Relaxed structures: Fddd Ag2SO4(111) on Amm2 BaTiO3(100)

2 cells of Ag2SO4(111) on 5 of BaTiO3(100), with [1-10] along [001]; the film is strained by +4.4% and −2.7% in the plane and −1.4% along its normal. The learned potential PET-MAD placed the film on the substrate, for up to three pairs of terminations. DFT then relaxed up to 6 Å on each side of the interface, with the rest of the substrate held and the rest of the film rigid, and the same atoms of each slab alone.

The interface (32 Ag, 25 Ba, 139 O, 16 S and 25 Ti atoms), relaxed in r2SCAN+rVV10:
237
Lattice="4.024 4.0134 0 -12.0191 8.0268 0 0 0 50.4" pbc="T T F"
O -1.946 2.065 6.846
O 2.067 2.065 6.846
O -5.949 6.078 6.846
O -1.935 6.078 6.846
O -5.938 10.091 6.846
Ba -3.998 4.011 6.893
Ba 0.015 4.011 6.893
Ba -12.015 8.024 6.893
Ba -8.001 8.024 6.893
Ba -3.988 8.024 6.893
Ti -2.029 1.973 8.738
Ti -6.032 5.987 8.738
Ti -2.019 5.986 8.738
Ti -10.035 10 8.738
Ti -6.022 10 8.738
O 0.071 2.046 8.753
O -5.968 4.082 8.753
O -1.955 4.082 8.753
O 2.058 4.082 8.753
O -7.945 6.06 8.753
O -3.932 6.06 8.753
O 0.082 6.06 8.753
O -9.971 8.095 8.753
O -5.958 8.095 8.753
O -7.935 10.073 8.753
O -1.947 2.062 10.781
O 2.067 2.062 10.781
Ba -3.997 4.017 10.789
Ba 0.017 4.017 10.789
O -5.95 6.075 10.781
O -1.936 6.075 10.781
Ba -12.013 8.03 10.789
Ba -8 8.03 10.789
Ba -3.986 8.03 10.789
O -5.939 10.089 10.781
Ti -2.043 1.965 12.751
Ti 1.971 1.965 12.751
O 0.087 2.055 12.751
O -5.961 4.095 12.751
O -1.947 4.095 12.751
O 2.066 4.095 12.751
Ti -6.046 5.979 12.751
Ti -2.032 5.979 12.751
O -7.929 6.069 12.751
O -3.916 6.069 12.751
O 0.097 6.069 12.751
O -9.963 8.108 12.751
O -5.95 8.108 12.751
Ti -6.035 9.992 12.751
O -7.919 10.082 12.751
Ba 0.005 0.005 14.737
O -1.946 2.062 14.737
O 2.067 2.062 14.737
Ba -3.998 4.019 14.737
Ba 0.016 4.019 14.737
O -5.949 6.075 14.737
O -1.936 6.075 14.737
Ba -8 8.032 14.737
Ba -3.987 8.032 14.737
O -5.939 10.088 14.737
Ti -2.043 1.965 16.723
Ti 1.971 1.965 16.723
O 0.087 2.055 16.723
O -5.961 4.095 16.723
O -1.947 4.095 16.723
O 2.066 4.095 16.723
Ti -6.046 5.979 16.723
Ti -2.032 5.979 16.723
O -7.929 6.069 16.723
O -3.916 6.069 16.723
O 0.097 6.069 16.723
O -9.963 8.108 16.723
O -5.95 8.108 16.723
Ti -6.035 9.992 16.723
O -7.919 10.082 16.723
Ba 0.005 0.005 18.708
O -1.946 2.062 18.708
O 2.067 2.062 18.708
Ba -3.998 4.019 18.708
Ba 0.016 4.019 18.708
O -5.949 6.075 18.708
O -1.936 6.075 18.708
Ba -8 8.032 18.708
Ba -3.987 8.032 18.708
O -5.939 10.088 18.708
Ti -6.023 9.995 20.644
Ti -2.075 1.948 20.705
Ti 1.956 1.96 20.697
O 0.101 2.051 20.695
O -5.961 4.109 20.708
O -1.96 4.099 20.666
O 2.065 4.1 20.7
Ti -2.046 5.947 20.696
Ti -6.051 5.967 20.692
O -7.913 6.087 20.694
O -3.909 6.072 20.691
O 0.086 6.061 20.687
O -9.936 8.117 20.682
O -5.93 8.138 20.693
O -7.881 10.097 20.697
O -1.979 2.116 22.657
Ba -4.015 3.989 22.718
Ba -0.04 4.003 22.708
O -1.943 6.013 22.711
O -5.934 6.101 22.681
Ba -11.99 8.04 22.679
Ba -3.958 7.998 22.702
Ba -7.955 8.091 22.742
O -9.943 10.074 22.671
O -5.892 10.119 22.693
O 2.038 4.113 24.36
Ti -5.902 10.034 24.534
Ti -2.116 1.876 24.631
O 0.083 2.019 24.637
Ti 1.893 2.035 24.615
O -5.974 4.112 24.604
Ti -6.042 5.91 24.608
O -7.874 6.141 24.645
O -3.897 6.056 24.647
O -1.999 4.071 24.723
Ti -2.057 5.863 24.685
O 0.088 6.079 24.666
O -9.847 8.233 24.67
O -5.849 8.22 24.7
O -7.776 10.201 24.707
Ag -11.837 8.111 26.248
Ag -4.035 7.833 26.332
Ag -3.958 3.741 26.5
O 2.106 2.872 26.612
Ag -7.949 9.014 26.64
O 1.915 5.331 26.711
O -5.686 5.85 26.683
O -1.967 6.259 26.817
O -0.026 3.887 27.164
S 1.408 4.018 27.309
O -7.971 5.826 27.509
O -10.006 8.263 27.503
S -6.591 6.263 27.808
O -6.569 7.742 27.901
O -2.61 4.452 28.344
S -2.181 5.889 28.274
O 1.863 4.029 28.718
O -3.239 6.745 28.833
Ag -1.058 2.497 28.857
S -10.321 7.942 28.918
O -0.904 6.096 28.991
O -6.814 10.566 28.991
O -6.091 5.667 29.052
Ag -5.044 8.78 29.252
O 0.67 0.866 29.441
O -9.084 8.104 29.707
Ag -4.497 4.309 30.082
Ag -8.816 10.414 30.221
Ag 0.365 4.653 30.495
Ag -7.549 6.713 30.734
O -0.893 2.622 31.384
O -4.854 8.591 31.465
O -3.308 2.873 31.551
O -7.306 8.893 31.551
Ag 0.533 0.573 31.812
Ag -3.464 6.593 31.812
O 2.124 3.565 31.909
O -5.898 5.571 31.909
O -1.858 4.709 32.126
O -9.879 6.716 32.126
S -2.004 3.233 32.164
S -6.002 9.253 32.164
S 2.147 3.069 33.309
S -5.874 5.075 33.309
O -1.997 7.611 33.346
O -10.018 9.618 33.346
O -1.982 2.735 33.563
O -5.98 8.755 33.563
Ag -0.391 5.73 33.665
Ag -8.412 7.736 33.665
O -4.57 5.439 33.92
O -8.568 11.459 33.92
O 1.024 3.692 34.057
O -6.998 5.699 34.057
Ag -0.245 1.56 34.838
Ag -4.243 7.58 34.838
Ag -3.025 4.071 35.231
Ag -7.023 10.091 35.231
O -0.275 5.945 36.018
O -8.296 7.952 36.018
O -2.703 6.212 36.149
O -10.724 8.218 36.149
Ag 1.139 3.911 36.41
Ag -6.883 5.918 36.41
O -1.295 2.89 36.507
O -5.293 8.91 36.507
O -5.277 4.034 36.724
O -9.274 10.054 36.724
S -1.399 6.571 36.762
S -9.421 8.578 36.762
S -1.272 2.394 37.907
O 2.606 4.93 37.944
O -5.416 6.936 37.944
S -5.269 8.414 37.907
O -1.377 6.073 38.161
O -9.399 8.08 38.161
Ag -3.81 5.055 38.263
Ag -7.807 11.075 38.263
O 0.032 2.757 38.518
O -3.965 8.778 38.518
O -2.395 3.017 38.655
O -6.393 9.037 38.655
Ag 0.291 4.91 39.529
Ag -7.731 6.916 39.529
Ag -2.061 7.549 39.849
Ag -10.083 9.555 39.849
O 2.131 3.712 40.532
O -5.89 5.719 40.532
O -3.461 5.61 40.604
O -7.458 11.63 40.604
Ag -1.951 3.562 40.909
Ag -5.948 9.582 40.909
S 3.338 4.103 41.313
S -4.684 6.11 41.313
O -0.195 6.468 41.313
O -8.216 8.475 41.313
O -0.614 1.565 41.406
O -4.611 7.585 41.406
O -0.359 4.351 42.516
O -8.38 6.357 42.516
Ag 1.182 2.318 42.658
O 3.247 3.501 42.665
O -4.774 5.508 42.665
S -0.336 5.835 42.668
S -8.358 7.842 42.668
Ag -2.816 8.338 42.658
O -1.638 6.275 43.268
O -9.659 8.282 43.268
O -3.233 2.209 43.532
Ag -2.865 4.373 43.503
O -7.231 8.229 43.532
Ag -6.862 10.393 43.503

The strained slab of Fddd Ag2SO4(111) alone (32 Ag, 64 O and 16 S atoms), relaxed in r2SCAN+rVV10:
112
Lattice="4.024 4.0134 0 -12.0191 8.0268 0 0 0 30.24" pbc="T T F"
Ag -0.371 1.228 6.634
O -0.003 3.399 6.643
O -8.024 5.406 6.643
Ag -4.369 7.248 6.634
O 2.424 3.336 6.925
O -5.598 5.343 6.926
Ag -4.423 3.277 7.507
S 1.121 3.775 7.52
S -6.901 5.783 7.521
O -2.472 6.11 7.5
O -10.494 8.117 7.5
Ag -8.421 9.297 7.507
O 1.144 5.259 7.679
O -6.877 7.267 7.679
O -2.62 4.033 8.764
O -6.618 10.054 8.764
O 0.968 3.134 8.869
O -7.053 5.14 8.869
S -2.552 5.51 8.854
S -10.574 7.517 8.854
Ag -1.269 2.036 9.24
Ag -5.266 8.056 9.24
O -1.338 5.906 9.623
O -3.774 6.009 9.568
O -9.36 7.912 9.624
O -11.796 8.016 9.568
Ag -5.171 4.082 10.299
Ag -9.168 10.101 10.299
Ag 0.479 4.706 10.662
Ag -7.543 6.712 10.662
O -0.839 2.596 11.495
O -4.837 8.616 11.495
O -3.272 2.858 11.638
O -7.269 8.878 11.638
Ag -3.428 6.577 11.898
Ag -11.449 8.584 11.898
O 2.16 3.549 11.995
O -5.862 5.556 11.995
O -1.822 4.694 12.212
O -9.843 6.7 12.212
S -1.968 3.217 12.25
S -5.966 9.237 12.25
S 2.183 3.053 13.396
S -5.838 5.06 13.396
O -1.961 7.596 13.432
O -9.982 9.602 13.432
O -1.946 2.719 13.649
O -5.944 8.739 13.649
Ag -0.355 5.714 13.751
Ag -8.376 7.721 13.751
O -4.534 5.424 14.006
O -8.532 11.444 14.006
O 1.06 3.676 14.143
O -6.962 5.683 14.143
Ag -0.209 1.544 14.924
Ag -4.206 7.564 14.924
Ag -2.989 4.056 15.318
Ag -6.986 10.076 15.318
O -0.239 5.93 16.104
O -8.26 7.936 16.104
O -2.667 6.196 16.236
O -10.688 8.203 16.236
Ag 1.175 3.896 16.496
Ag -6.847 5.903 16.496
O -1.259 2.874 16.594
O -5.257 8.894 16.594
O -5.241 4.019 16.811
S -1.363 6.556 16.849
S -9.385 8.562 16.849
O -9.238 10.039 16.811
S -1.236 2.378 17.994
O 2.642 4.914 18.03
O -5.38 6.921 18.03
S -5.233 8.398 17.994
O -1.341 6.058 18.247
O -9.363 8.065 18.247
Ag -3.774 5.039 18.349
Ag -7.771 11.059 18.349
O 0.068 2.742 18.604
O -3.929 8.762 18.604
O -2.359 3.001 18.741
O -6.357 9.022 18.741
Ag 0.327 4.894 19.615
Ag -7.694 6.901 19.615
Ag -2.025 7.533 19.936
Ag -10.047 9.54 19.936
O 2.168 3.697 20.618
O -5.854 5.703 20.618
O -3.425 5.595 20.691
O -7.422 11.615 20.691
Ag -1.915 3.546 20.995
Ag -5.912 9.566 20.995
S 3.374 4.087 21.399
S -4.648 6.094 21.399
O -0.159 6.453 21.399
O -8.18 8.46 21.399
O -0.577 1.549 21.492
O -4.575 7.569 21.492
O -0.323 4.335 22.603
O -8.344 6.342 22.603
Ag 1.218 2.302 22.744
Ag -2.78 8.322 22.744
O 3.283 3.485 22.751
O -4.738 5.492 22.751
S -0.3 5.819 22.754
S -8.322 7.826 22.754
O -1.601 6.259 23.354
O -9.623 8.266 23.354
O -3.197 2.194 23.618
Ag -2.829 4.357 23.589
O -7.195 8.214 23.618
Ag -6.826 10.377 23.589

The interface (32 Ag, 25 Ba, 139 O, 16 S and 25 Ti atoms), relaxed in r2SCAN+rVV10:
237
Lattice="4.024 4.0134 0 -12.0191 8.0268 0 0 0 50.4" pbc="T T F"
O 0.157 2.097 6.74
O -5.915 4.159 6.741
O -1.902 4.159 6.741
O 2.112 4.159 6.741
O -7.859 6.111 6.74
O -3.846 6.111 6.74
O 0.167 6.111 6.74
O -9.918 8.173 6.741
O -5.905 8.173 6.741
O -7.849 10.124 6.74
Ti -2.057 1.95 6.861
Ti 1.956 1.95 6.861
Ti -6.06 5.963 6.861
Ti -2.047 5.963 6.861
Ti -6.049 9.977 6.861
O -1.939 2.068 8.74
O 2.075 2.068 8.74
Ba -3.994 4.019 8.658
Ba 0.019 4.019 8.658
O -5.942 6.081 8.74
O -1.928 6.081 8.74
Ba -12.011 8.033 8.658
Ba -7.997 8.033 8.658
Ba -3.984 8.033 8.658
O -5.931 10.095 8.74
Ti -2.062 1.947 10.742
Ti 1.951 1.947 10.742
O 0.108 2.064 10.726
O -5.95 4.114 10.727
O -1.936 4.114 10.727
O 2.077 4.114 10.727
Ti -6.065 5.961 10.742
Ti -2.051 5.961 10.742
O -7.908 6.078 10.726
O -3.895 6.078 10.726
O 0.118 6.078 10.726
O -9.953 8.127 10.727
O -5.939 8.127 10.727
Ti -6.054 9.974 10.742
O -7.898 10.091 10.726
Ba 0.005 0.005 12.707
O -1.946 2.062 12.707
O 2.067 2.062 12.707
Ba -3.998 4.019 12.707
Ba 0.016 4.019 12.707
O -5.949 6.075 12.707
O -1.936 6.075 12.707
Ba -8 8.032 12.707
Ba -3.987 8.032 12.707
O -5.939 10.088 12.707
Ti -2.043 1.965 14.693
Ti 1.971 1.965 14.693
O 0.087 2.055 14.693
O -5.961 4.095 14.693
O -1.947 4.095 14.693
O 2.066 4.095 14.693
Ti -6.046 5.979 14.693
Ti -2.032 5.979 14.693
O -7.929 6.069 14.693
O -3.916 6.069 14.693
O 0.097 6.069 14.693
O -9.963 8.108 14.693
O -5.95 8.108 14.693
Ti -6.035 9.992 14.693
O -7.919 10.082 14.693
Ba 0.005 0.005 16.679
O -1.946 2.062 16.679
O 2.067 2.062 16.679
Ba -3.998 4.019 16.679
Ba 0.016 4.019 16.679
O -5.949 6.075 16.679
O -1.936 6.075 16.679
Ba -8 8.032 16.679
Ba -3.987 8.032 16.679
O -5.939 10.088 16.679
Ti -2.043 1.965 18.665
Ti 1.971 1.965 18.665
O 0.087 2.055 18.665
O -5.961 4.095 18.665
O -1.947 4.095 18.665
O 2.066 4.095 18.665
Ti -6.046 5.979 18.665
Ti -2.032 5.979 18.665
O -7.929 6.069 18.665
O -3.916 6.069 18.665
O 0.097 6.069 18.665
O -9.963 8.108 18.665
O -5.95 8.108 18.665
Ti -6.035 9.992 18.665
O -7.919 10.082 18.665
Ba -0.009 0.01 20.642
Ba -3.99 4.026 20.625
O -5.949 6.086 20.601
O -1.915 6.069 20.636
Ba -8.001 8.03 20.633
Ba -3.978 8.029 20.617
O -1.945 2.062 20.662
Ba 0.027 4.029 20.654
O -9.954 10.084 20.657
O -5.957 10.095 20.66
O -5.969 4.081 22.614
Ti -6.042 5.983 22.646
Ti -2.01 6 22.642
O -7.963 6.066 22.632
O -3.907 6.065 22.61
O -5.955 8.112 22.606
Ti -6.021 9.986 22.628
Ti -2.024 2.018 22.684
Ti 1.96 1.954 22.667
O 0.079 2.06 22.661
O -1.922 4.096 22.656
O 2.056 4.113 22.7
O 0.111 6.087 22.674
O -9.974 8.084 22.676
O -7.922 10.071 22.672
Ba 3.99 3.987 24.525
Ba -4.004 4.093 24.533
O -5.935 6.118 24.466
Ba -3.999 8.027 24.53
O -1.934 6.094 24.554
Ba -7.947 7.979 24.584
O -9.975 10.062 24.576
O -1.925 2.144 24.652
Ba 0.075 4.098 24.684
O -5.923 10.001 24.651
Ag -2.146 6.744 26.69
Ag -10.083 9.438 26.685
Ag -5.657 9.717 26.796
Ag -2.06 2.618 26.905
O -7.6 11.124 27.108
O 2.073 3.739 27.201
O -3.609 4.724 27.2
O -6.027 5.015 27.312
O -0.247 5.643 27.341
O -8.35 8.131 27.432
O -4.543 6.944 27.518
O -0.258 1.289 27.822
S -4.72 5.493 27.829
S 3.393 3.849 27.859
S -0.329 5.377 28.814
O -8.557 6.115 28.765
S -8.342 7.596 28.825
O -0.641 3.942 29.004
O 3.336 3.345 29.253
O -4.664 5.281 29.303
Ag -3.196 8.072 29.299
Ag 1.063 2.228 29.41
O 0.979 5.767 29.405
O -1.412 6.194 29.442
O -7.054 7.934 29.46
O -9.473 8.19 29.604
Ag -2.88 4.026 30.303
Ag -6.835 10.132 30.364
Ag -5.351 6.883 30.828
Ag 2.681 4.908 30.884
O -6.659 4.741 31.548
O 1.398 2.742 31.599
O -1.05 3.005 31.705
O -5.047 9.025 31.705
Ag -1.206 6.725 31.966
Ag -9.227 8.732 31.966
O -3.64 5.704 32.063
O -7.637 11.724 32.063
S 0.254 3.365 32.318
O 0.401 4.841 32.28
S -7.768 5.372 32.318
O -7.621 6.848 32.28
O -3.762 3.73 33.5
S -3.616 5.207 33.463
O -7.76 9.75 33.5
S -7.614 11.227 33.463
O 0.276 2.867 33.717
O -3.722 8.887 33.717
Ag -2.157 1.848 33.819
Ag -6.154 7.868 33.819
O -2.312 5.571 34.074
O -10.334 7.578 34.074
O 3.282 3.824 34.211
O -4.74 5.831 34.211
Ag -1.984 7.712 34.992
Ag -10.006 9.718 34.992
Ag -0.767 4.204 35.385
Ag -8.788 6.21 35.385
O -2.04 2.064 36.172
O -6.038 8.084 36.172
O -0.445 6.344 36.303
O -8.466 8.351 36.303
Ag 3.397 4.044 36.564
Ag -4.625 6.05 36.564
O 0.963 3.022 36.661
O -7.059 5.029 36.661
S -3.165 2.69 36.916
O -3.018 4.166 36.878
S -7.163 8.71 36.916
O -7.016 10.186 36.878
O 0.84 1.048 38.098
S 0.986 2.526 38.061
O -3.157 7.069 38.098
S -3.011 8.546 38.061
O -3.143 2.192 38.315
O -7.141 8.212 38.315
Ag -1.552 5.187 38.417
Ag -9.573 7.194 38.417
O 2.291 2.89 38.672
O -5.731 4.896 38.672
O -0.137 3.149 38.809
O -4.135 9.169 38.809
Ag -1.475 1.028 39.683
Ag -5.472 7.048 39.683
Ag -3.827 3.667 40.003
Ag -7.825 9.688 40.003
O -3.632 5.851 40.686
O -11.653 7.858 40.686
O -1.202 5.742 40.758
O -9.224 7.749 40.758
Ag 0.307 3.694 41.063
Ag -7.714 5.701 41.063
O -1.961 2.587 41.467
S -2.426 6.242 41.467
S -10.447 8.248 41.467
O -5.958 8.607 41.467
O 1.645 1.697 41.56
O -2.353 7.717 41.56
O 1.899 4.483 42.67
O -6.122 6.49 42.67
S -2.102 1.954 42.822
Ag -4.582 4.457 42.811
O -2.516 5.64 42.819
O -10.538 7.646 42.819
S -6.099 7.974 42.822
Ag -8.579 10.477 42.811
O -3.403 2.394 43.422
O -7.401 8.414 43.422
O -0.975 2.341 43.685
Ag -0.607 4.505 43.657
Ag -8.628 6.512 43.657
O -4.973 8.362 43.685
